Relaxed structures: amorphous Ca50Cu30Ti20

A learned potential made each cell by melting and quenching, and DFT then relaxed it at 0 K.

A cell of the glass, with its volume free (Ca50Cu30Ti20), relaxed in r2SCAN:
100
Lattice="14.0049 0 0 0 14.0049 0 0 0 14.0049" pbc="T T T"
Ca 13.728 12.049 0.027
Cu 12.225 4.644 0.368
Cu 6.837 4.734 0.824
Ca 9.687 6.31 0.807
Ca 1.835 0.911 1.028
Ca 4.126 11.977 1.06
Ca 12.541 1.79 1.245
Ca 3.992 5.573 1.205
Ca 8.743 2.495 1.489
Cu 13.279 6.564 1.473
Ca 11.55 9.27 1.488
Ca 10.162 12.902 1.894
Ca 4.956 2.185 2.166
Ca 6.717 7.606 2.203
Cu 1.557 6.752 2.341
Ca 3.314 9.018 2.968
Ca 7.187 11.095 3.215
Ca 1.083 4.157 3.338
Ca 11.568 4.974 3.269
Ca 0.493 11.573 3.448
Ca 7.471 4.63 4.005
Ca 13.6 7.909 4.1
Ca 7.543 0.652 4.581
Ca 9.502 8.291 4.763
Ca 3.911 12.675 4.809
Ca 0.525 1.068 4.922
Ca 10.948 1.814 4.91
Ca 3.486 6.025 5.115
Ca 11.169 11.833 5.237
Cu 13.171 3.736 5.365
Ca 4.168 2.447 6.122
Cu 8.548 3.068 6.323
Ca 5.714 8.921 6.318
Ca 2.098 9.206 6.613
Cu 1.304 3.304 6.831
Ca 10.545 5.165 6.817
Cu 9.856 13.942 6.825
Cu 5.634 13.98 6.751
Ca 7.683 11.97 6.963
Cu 12.239 0.343 7.13
Ca 0.059 5.824 7.121
Ca 0.302 12.329 7.214
Cu 7.772 1.011 7.341
Cu 12.78 2.731 7.447
Ca 6.634 5.517 7.415
Cu 0.658 1.148 7.821
Ca 12.342 8.901 7.847
Cu 4.007 7.035 7.905
Ti 10.158 2.089 8.248
Ti 2.803 4.759 8.347
Ca 3.576 12.849 8.465
Cu 7.668 3.099 8.61
Ca 8.78 8.423 8.803
Ti 5.69 1.411 8.862
Ca 11.006 12.322 8.943
Ti 2.885 2.037 9.228
Cu 5.752 7.982 9.389
Ti 11.916 3.94 9.507
Ti 0.551 3.333 9.557
Ti 12.66 1.248 9.691
Ti 5.062 3.847 9.669
Cu 11.146 6.596 9.664
Cu 1.074 0.114 9.914
Ti 9.222 4.65 9.92
Ca 8.253 0.006 10.034
Ca 2.817 8.69 10.019
Cu 4.307 6.208 10.276
Ca 6.164 10.819 10.318
Ca 0.201 11.362 10.543
Ti 6.92 5.869 10.723
Cu 5.485 13.671 10.659
Ca 13.976 6.443 10.768
Ti 10.344 2.457 10.96
Ti 2.742 4.143 10.985
Ti 7.137 2.829 11.069
Cu 7.266 8.33 11.32
Ti 4.542 1.904 11.423
Ti 9.431 6.905 11.606
Ca 11.497 9.304 11.639
Ti 1.608 1.836 11.755
Ti 12.967 2.845 11.887
Ca 3.004 12.864 11.902
Cu 13.796 0.17 12.033
Ti 11.185 4.974 12.042
Cu 2.917 6.405 12.319
Ti 5.323 4.621 12.383
Ca 10.937 13.733 12.445
Ti 8.453 4.497 12.547
Cu 8.692 1.718 12.791
Ca 4.852 8.441 12.974
Cu 7.141 6.675 13.273
Cu 12.154 7.01 13.373
Ca 6.913 13.62 13.392
Cu 10.689 2.968 13.489
Cu 3.469 3.059 13.5
Ca 8.304 9.901 13.54
Cu 6.263 2.572 13.571
Cu 4.319 0.746 13.718
Ca 0.955 4.673 13.767
Ca 1.044 8.461 13.892

A cell of the glass, with its volume free (Ca50Cu30Ti20), relaxed in r2SCAN:
100
Lattice="13.9813 0 0 0 13.9813 0 0 0 13.9813" pbc="T T T"
Ca 2.595 0.23 0.247
Ca 3.416 9.797 0.491
Ca 5.959 5.904 0.662
Ti 12.219 7.918 0.755
Ca 13.401 11.263 0.93
Cu 6.242 10.91 1.129
Ti 10.368 12.389 1.139
Cu 0.907 8.178 1.219
Ti 9.53 7.771 1.259
Ti 11.406 5.307 1.432
Cu 8.502 10.081 1.434
Ti 10.604 2.549 1.49
Cu 8.714 5.435 1.522
Ti 13.221 3.275 1.558
Cu 7.287 13.034 1.577
Cu 11.924 0.469 1.803
Ca 2.537 3.796 1.818
Cu 8.121 3.05 1.886
Ca 5.793 1.592 2.421
Ti 13.857 6.064 2.36
Ti 10.959 9.932 2.463
Ti 9.188 0.606 2.753
Cu 13.351 8.705 3.049
Ca 6.442 8.743 3.135
Ca 0.573 0.61 3.168
Ca 3.048 7.046 3.157
Ca 4.814 12.214 3.22
Ti 8.687 11.772 3.268
Ti 11.398 7.072 3.436
Ti 11.271 12.726 3.541
Ti 9.624 4.297 3.615
Cu 8.831 6.791 3.701
Ca 1.422 10.57 3.811
Ti 11.442 1.748 4.033
Ti 12.365 4.485 3.973
Ca 6.486 4.815 3.976
Cu 9.083 9.231 4.007
Cu 7.195 13.701 4.095
Cu 0.974 4.708 4.383
Cu 12.572 10.564 4.426
Cu 8.43 2.244 4.525
Ca 2.939 2.738 5.186
Cu 13.729 2.679 5.236
Cu 10.212 11.18 5.172
Ti 9.416 13.882 5.317
Cu 10.325 5.872 5.583
Ca 0.473 7.324 5.572
Cu 10.6 3.4 5.693
Ca 13.072 13.079 5.968
Ca 11.155 8.689 6.094
Ca 6.305 1.246 6.345
Ca 4.071 9.477 6.339
Ca 7.361 11.472 6.291
Ca 2.895 13.197 6.307
Ca 7.786 7.737 6.545
Ca 4.256 5.77 6.834
Cu 1.469 4.459 6.856
Ca 8.24 4.199 7.166
Ca 12.572 4.831 7.238
Ca 10.83 1.481 7.587
Ca 0.508 1.719 7.885
Cu 10.109 6.488 7.94
Ca 10.668 11.736 7.978
Cu 8.397 13.711 7.986
Ca 0.768 10.531 8.057
Cu 13.111 13.251 8.92
Ca 5.178 12.764 9.08
Ca 1.653 6.406 9.195
Ca 3.673 2.858 9.251
Ca 12.386 7.962 9.295
Ca 7.283 1.631 10.045
Ca 10.489 4.573 10.192
Ca 4.123 9.253 10.254
Ca 9.201 8.137 10.451
Ca 6.207 5.809 10.574
Ca 1.727 13.236 10.593
Ca 11.069 0.726 10.741
Ca 8.367 11.853 10.663
Ca 0.019 3.55 10.908
Ca 12.443 11.26 11.126
Cu 4.201 0.634 11.177
Cu 12.883 6.19 11.419
Cu 2.286 1.963 11.894
Cu 11.833 8.479 12.126
Ca 0.65 8.595 12.241
Cu 10.416 12.48 12.627
Ca 2.726 5.76 12.769
Ca 4.965 2.714 12.889
Ca 5.515 12.684 12.925
Ti 10.799 6.354 12.962
Cu 8.299 6.738 13.038
Ca 6.848 9.118 13.035
Ca 8.505 3.975 13.095
Ti 11.678 3.597 13.245
Ca 13.166 0.684 13.347
Ca 8.634 0.666 13.525
Cu 0.927 3.123 13.57
Ti 10.373 9.943 13.6
Ti 13.508 5.483 13.71
Cu 8.257 11.708 13.652

A cell of the glass, with its volume free (Ca50Cu30Ti20), relaxed in r2SCAN:
100
Lattice="13.9718 0 0 0 13.9718 0 0 0 13.9718" pbc="T T T"
Ca 7.556 8.755 0.234
Cu 12.54 6.982 0.438
Cu 8.499 13.547 0.447
Ca 6.143 5.256 0.54
Cu 3.988 3.367 0.608
Cu 2.604 5.263 0.6
Ca 3.8 8.183 0.63
Ca 13.711 13.202 1.194
Cu 8.414 3.767 1.285
Ca 1.154 2.704 1.472
Ca 3.226 11.633 1.484
Ca 11.048 8.931 1.673
Cu 6.42 0.292 1.781
Cu 5.92 2.678 1.882
Ca 11.833 4.627 2.2
Ca 10.303 12.415 2.444
Ca 0.931 6.798 2.491
Ca 6.885 11.465 2.538
Ca 3.882 0.829 2.86
Cu 2.578 9.205 3.212
Ca 8.567 1.583 3.26
Ca 8.716 6.229 3.285
Ca 3.973 4.664 3.416
Cu 7.059 4.007 3.565
Ca 0.015 10.514 3.771
Ca 12.116 1.377 3.933
Ca 5.348 8.219 3.937
Cu 6.291 13.745 4.209
Cu 8.748 12.918 4.764
Ca 1.243 0.018 5.028
Ca 12.177 7.33 5.023
Ca 8.999 9.598 5.011
Ti 5.727 2.509 5.113
Cu 3.18 2.281 5.181
Ca 3.786 11.247 5.261
Ca 0.878 3.971 5.625
Cu 8.158 3.029 5.932
Ca 11.372 12.267 5.869
Cu 10.002 0.917 5.967
Ca 10.735 4.021 6.134
Ca 1.878 8.242 6.149
Ti 6.914 11.968 6.108
Ti 4.774 0.255 6.184
Ca 6.702 5.433 6.232
Ti 7.387 0.692 6.349
Cu 4.168 3.135 7.194
Cu 2.213 1.544 7.285
Cu 9.013 12.973 7.324
Cu 2.938 13.158 7.516
Ca 6.118 9.081 7.687
Cu 9.364 10.436 7.718
Ca 0.675 11.698 7.815
Ca 12.803 1.375 7.981
Ca 9.493 7.081 7.983
Ti 6.526 2.666 8.102
Ca 12.076 9.413 8.115
Ti 5.287 12.225 8.109
Ca 3.792 5.858 8.167
Ti 9.178 1.749 8.336
Cu 8.544 4.196 8.277
Cu 3.328 10.445 8.3
Ca 13.309 5.879 8.552
Cu 7.637 11.549 8.84
Ti 4.415 1.092 8.892
Ti 7.181 0.07 9.032
Cu 1.479 0.306 9.269
Ca 10.697 12.612 9.529
Ca 1.78 3.313 9.588
Cu 4.764 3.536 9.741
Ti 3.584 12.546 9.944
Ca 1.382 8.599 9.987
Ca 10.559 4.09 10.447
Ca 6.95 5.662 10.541
Cu 10.067 1.225 10.745
Ti 7.59 2.374 10.685
Ca 8.591 9.604 10.716
Ca 4.575 9.359 11.004
Ti 6.199 11.923 10.989
Ti 2.843 0.892 11.33
Ti 5.623 0.557 11.366
Ca 0.604 12.123 11.423
Ca 11.873 8.18 11.621
Ti 8.202 13.704 11.676
Ca 13.45 1.495 11.82
Ca 3.355 5.728 11.835
Ti 4.955 3.043 12.133
Ti 3.776 12.492 12.46
Cu 8.11 3.833 12.732
Cu 2.309 2.955 12.791
Ca -0.001 5.225 12.77
Ca 10.874 11.86 13.005
Cu 8.03 11.397 13.153
Ti 6.99 1.73 13.546
Cu 5.47 10.607 13.483
Cu 1.871 0.185 13.599
Ca 9.868 5.895 13.56
Ti 6.176 13.003 13.603
Ti 4.293 0.994 13.756
Ca 10.321 1.842 13.765
Ca 0.433 9.359 13.964

A cell of the glass, with its volume free (Ca50Cu30Ti20), relaxed in r2SCAN:
100
Lattice="13.9704 0 0 0 13.9704 0 0 0 13.9704" pbc="T T T"
Ca 6.518 4.991 0.005
Ca 8.227 8.463 0.006
Cu 2.648 11.391 0.009
Cu 5.348 7.876 0.089
Ca 13.774 10.829 0.112
Ca 7.694 1.139 0.239
Cu 12.506 2.912 0.165
Ca 13.941 6.961 0.296
Ti 3.261 6.466 0.383
Cu 1.64 4.595 0.552
Ca 5.46 10.636 0.812
Ca 10.182 11.957 0.938
Cu 10.098 3.326 0.957
Cu 0.764 2.476 1.203
Ca 3.874 2.949 1.891
Ca 2.184 9.292 2.274
Ca 11.451 1.24 2.355
Ca 9.65 6.068 2.404
Ca 2.379 13.21 2.362
Ca 12.851 4.482 2.494
Ca 11.895 8.903 2.76
Ca 5.714 7.181 2.899
Ca 6.095 13.749 3.078
Ca 8.095 3.096 3.417
Ca 8.319 10.067 3.583
Ca 1.905 5.84 3.75
Ca 13.008 12.239 3.911
Ca 0.855 2.013 4.183
Cu 3.717 1.049 4.335
Ca 4.599 10.846 4.488
Ca 9.272 13.724 5.096
Ca 4.935 4.023 5.338
Cu 0.221 4.375 5.695
Ca 11.344 3.372 5.763
Ca 12.588 6.769 5.811
Ca 1.01 9.578 5.846
Ca 8.343 6.915 6.152
Cu 3.026 2.174 6.299
Ca 1.965 13.207 6.364
Ca 4.286 7.445 6.469
Ca 11.095 10.411 6.505
Ca 5.435 0.337 6.643
Cu 1.359 6.505 6.665
Cu 0.601 2.102 7.091
Ca 7.346 11.025 7.054
Ca 12.338 0.147 7.304
Ti 2.138 4.238 7.514
Ca 7.827 3.37 7.569
Cu 13.669 11.62 7.636
Cu 13.306 4.196 7.95
Cu 6.791 8.287 8.128
Ca 4.161 10.576 8.119
Cu 2.014 8.259 8.154
Cu 5.83 5.814 8.317
Ti 4.611 3.466 8.578
Ti 2.685 1.478 8.739
Cu 1.644 10.938 8.97
Ti 0.656 6.069 9.116
Ca 11.057 6.175 9.114
Ca 8.574 13.854 9.13
Cu 5.733 1.082 9.202
Ti 3.345 6.152 9.337
Ca 13.399 9.139 9.286
Ti 0.806 13.358 9.403
Ca 11.092 2.701 9.494
Ti 0.17 2.349 9.575
Cu 4.971 8.218 9.62
Ca 9.247 9.483 9.56
Cu 5.983 12.529 9.644
Cu 6.507 10.126 9.824
Ti 3.527 13.178 10.027
Ti 2.266 3.872 10.19
Ti 2.607 8.779 10.494
Cu 13.226 4.568 10.561
Ca 7.417 6.651 10.565
Cu 5.146 4.723 10.721
Ca 11.916 12.103 10.656
Cu 13.122 0.664 10.967
Ti 4.316 2.024 10.955
Ca 7.471 2.946 11.091
Ti 1.83 0.996 11.252
Cu 13.199 6.887 11.283
Ti 4.452 10.724 11.354
Cu 6.327 0.32 11.454
Ti 1.868 11.448 11.53
Ti 1.76 6.344 11.765
Ti 4.355 7.037 11.887
Cu 0.49 8.881 12.009
Cu 6.126 9.03 12.041
Ca 7.727 11.762 12.016
Ti 0.569 3.469 12.415
Ca 11.34 8.768 12.454
Ca 10.747 1.168 12.603
Ti 3.525 4.356 12.575
Ca 10.915 5.001 12.683
Ti 2.962 9.033 13.083
Cu 5.236 2.368 13.242
Ca 4.215 13.605 13.24
Cu 2.567 2.158 13.433
Ca 0.061 0.216 13.715

A cell of the glass, with its volume free (Ca50Cu30Ti20), relaxed in r2SCAN:
100
Lattice="14.0003 0 0 0 14.0003 0 0 0 14.0003" pbc="T T T"
Ca 12.84 9.737 0.018
Ca 3.35 2.677 0.343
Ca 5.627 11.28 0.397
Cu 10.222 8.311 0.662
Cu 0.265 7.404 0.885
Ca 3.253 6.288 0.991
Ca 0.15 1.748 1.062
Ca 10.68 0.179 1.206
Ca 6.738 0.601 1.609
Ti 12.45 5.323 1.576
Cu 1.012 4.511 1.668
Ca 7.247 7.955 1.809
Ca 2.669 9.534 1.962
Cu 11.843 2.843 2.154
Cu 9.954 6.469 2.396
Ti 12 7.937 2.518
Ca 9.485 10.554 2.491
Ca 9.202 3.634 2.58
Ca 5.87 4.421 2.652
Ca 13.405 11.815 2.866
Cu 0.223 9.051 3.139
Ti 0.416 6.529 3.238
Ca 3.039 13.806 3.37
Cu 13.588 3.953 3.635
Cu 7.906 6.294 3.91
Ca 13.062 1.059 4.237
Ca 2.374 3.888 4.337
Ti 12.01 5.82 4.274
Ca 6.068 11.217 4.448
Cu 11.253 3.393 4.471
Ca 4.644 7.581 4.459
Ti 10.021 7.982 4.711
Ca 9.669 13.489 4.678
Cu 1.789 7.735 4.922
Cu 7.385 8.469 4.933
Ti 11.431 10.418 5.118
Cu 9.586 5.234 5.226
Ti 12.886 8.181 5.208
Ca 5.991 1.455 5.274
Ca 1.95 10.536 5.268
Cu 12.599 12.522 5.644
Ti 8.868 10.248 6.122
Ca 6.67 5.054 6.203
Ti 0.172 6.192 6.243
Cu 11.465 0.328 6.731
Ca 9.512 2.652 6.71
Ca 13.012 3.32 6.729
Ti 11.316 6.275 6.825
Cu 6.019 8.095 7.004
Ti 8.531 7.694 7.236
Cu 1.172 8.388 7.249
Ti 13.304 10.413 7.231
Ca 3.188 6.102 7.37
Ti 10.836 8.993 7.383
Ca 0.518 13.656 7.375
Cu 6.7 10.452 7.503
Ca 4.389 12.756 7.467
Ti 11.053 11.713 7.732
Cu 9.184 5.273 7.863
Cu 1.768 11.099 7.952
Ca 8.245 13.242 8.019
Ca 2.89 2.477 8.064
Ti 12.987 7.461 8.639
Ca 3.892 9.177 8.642
Cu 11.506 4.926 8.93
Ti 9.054 9.98 9.038
Ca 6.209 2.231 9.214
Cu 6.833 8.762 9.267
Cu 13.218 11.917 9.436
Ca 11.715 0.945 9.453
Ti 10.382 7.264 9.51
Ti 0.541 9.503 9.471
Ca 0.151 4.654 9.581
Ca 6.845 6.034 9.554
Cu 1.466 7.208 9.756
Ti 11.753 9.769 9.942
Cu 10.264 12.166 10.163
Ca 9.415 3.759 10.29
Ca 2.137 12.281 10.438
Ca 6.33 11.348 10.479
Cu 8.528 8.288 10.936
Ca 3.537 5.437 11.028
Cu 3.931 2.7 11.114
Cu 11.767 5.79 11.295
Ti 13.285 7.878 11.338
Ca 1.176 1.652 11.375
Cu 13.948 10.597 11.585
Ca 8.657 0.229 11.859
Cu 10.794 8.26 11.954
Ca 4.805 0.238 12.081
Ca 12.457 12.944 12.178
Ca 5.976 8.088 12.318
Ca 2.268 8.9 12.33
Ca 9.277 10.533 12.716
Ca 6.447 3.684 12.822
Ca 0.494 5.277 12.97
Ca 11.538 3.132 13.05
Ca 9.267 6.109 13.204
Cu 12.049 6.895 13.606
Ca 1.802 12.551 13.945

A cell of the glass, with its volume free (Ca50Cu30Ti20), relaxed in r2SCAN:
100
Lattice="13.9617 0 0 0 13.9617 0 0 0 13.9617" pbc="T T T"
Ca 8.15 0.13 0.123
Ca 11.689 7.489 0.256
Cu 2.723 11.999 0.295
Ca 1.826 6.965 0.463
Ca 8.16 7.848 0.567
Ca 5.355 10.744 1.274
Ca 3.506 3.525 1.392
Ca 1.356 0.145 1.756
Ca 9.894 4.824 1.754
Ca 11.17 1.256 2.039
Ca 13.735 4.094 2.018
Cu 8.385 2.321 2.139
Ca 5.084 7.005 2.264
Cu 10.808 9.487 2.272
Ca 2.322 10.23 2.814
Ca 8.654 11.439 2.881
Ca 5.368 0.037 3.064
Cu 9.747 7.565 3.144
Ca 12.391 11.744 3.118
Ca 13.152 7.764 3.264
Cu 11.625 3.548 3.798
Cu 7.976 6.028 3.763
Ca 6.242 3.667 3.885
Cu 5.241 11.064 4.101
Cu 9.029 3.684 4.218
Ca 7.405 8.713 4.609
Ca 8.784 0.763 4.657
Ca 2.127 6.202 4.708
Ti 10.698 5.887 4.809
Ca 2.489 2.602 4.872
Ti 10.898 9.048 4.932
Cu 5.776 6.34 5.036
Ca 13.158 1.057 5.289
Ca 2.995 12.687 5.506
Ti 13.055 4.607 5.745
Ca 4.126 8.965 5.843
Ti 10.728 3.085 6.008
Ca 0.011 10.306 6.125
Ti 8.181 5.307 6.254
Ti 12.454 7.263 6.41
Ca 6.714 11.801 6.519
Ca 10.413 11.966 6.49
Ti 9.609 7.688 6.635
Cu 8.185 2.826 6.737
Ca 5.722 1.353 6.851
Cu 1.365 4.472 6.94
Cu 10.667 0.804 6.976
Ca 4.626 4.79 7.242
Cu 6.575 7.172 7.169
Ti 10.721 5.23 7.525
Cu 11.519 9.466 7.494
Cu 8.374 0.252 7.574
Ti 12.642 3.221 8.097
Ca 2.162 1.13 8.335
Ti 13.457 5.877 8.36
Cu 13.668 8.568 8.483
Ti 9.907 2.504 8.686
Ca 12.638 0.026 8.831
Ti 8.575 6.81 8.828
Ca 2.48 7.047 8.844
Ca 2.203 10.901 8.862
Ti 7.81 4.245 8.983
Ca 5.643 9.08 9.193
Cu 7.407 1.714 9.294
Ti 1.294 3.981 9.312
Ti 11.243 7.492 9.341
Ca 9.164 9.962 9.326
Cu 6.008 6.164 9.434
Ca 5.524 13.132 9.825
Ti 10.237 4.928 10.139
Ca 12.554 10.833 10.184
Cu 13.923 1.988 10.294
Ca 9.228 13.625 10.366
Ca 4.898 3 10.509
Cu 11.446 2.399 10.6
Ti 13.023 4.472 10.603
Cu 7.499 5.331 11.235
Cu 1.537 5.503 11.344
Ca 0.061 7.87 11.304
Ti 8.931 2.919 11.405
Cu 6.798 7.743 11.408
Ti 9.251 7.3 11.463
Ca 1.55 13.319 11.621
Cu 6.922 1.244 11.657
Cu 11.187 8.854 11.69
Cu 11.614 6.344 11.767
Ca 4.442 6.127 12.01
Ca 7.143 10.581 12.208
Ca 3.365 9.91 12.292
Ca 12.119 0.568 12.628
Ca 1.295 2.947 12.599
Ti 11.504 3.947 12.76
Cu 9.381 5.173 12.827
Cu 13.619 5.393 13.094
Ca 4.591 0.242 13.325
Cu 5.546 8.375 13.427
Ca 10.474 11.027 13.554
Ca 6.884 3.723 13.82
Cu 9.646 2.626 13.871
Ca 0.047 10.701 13.898
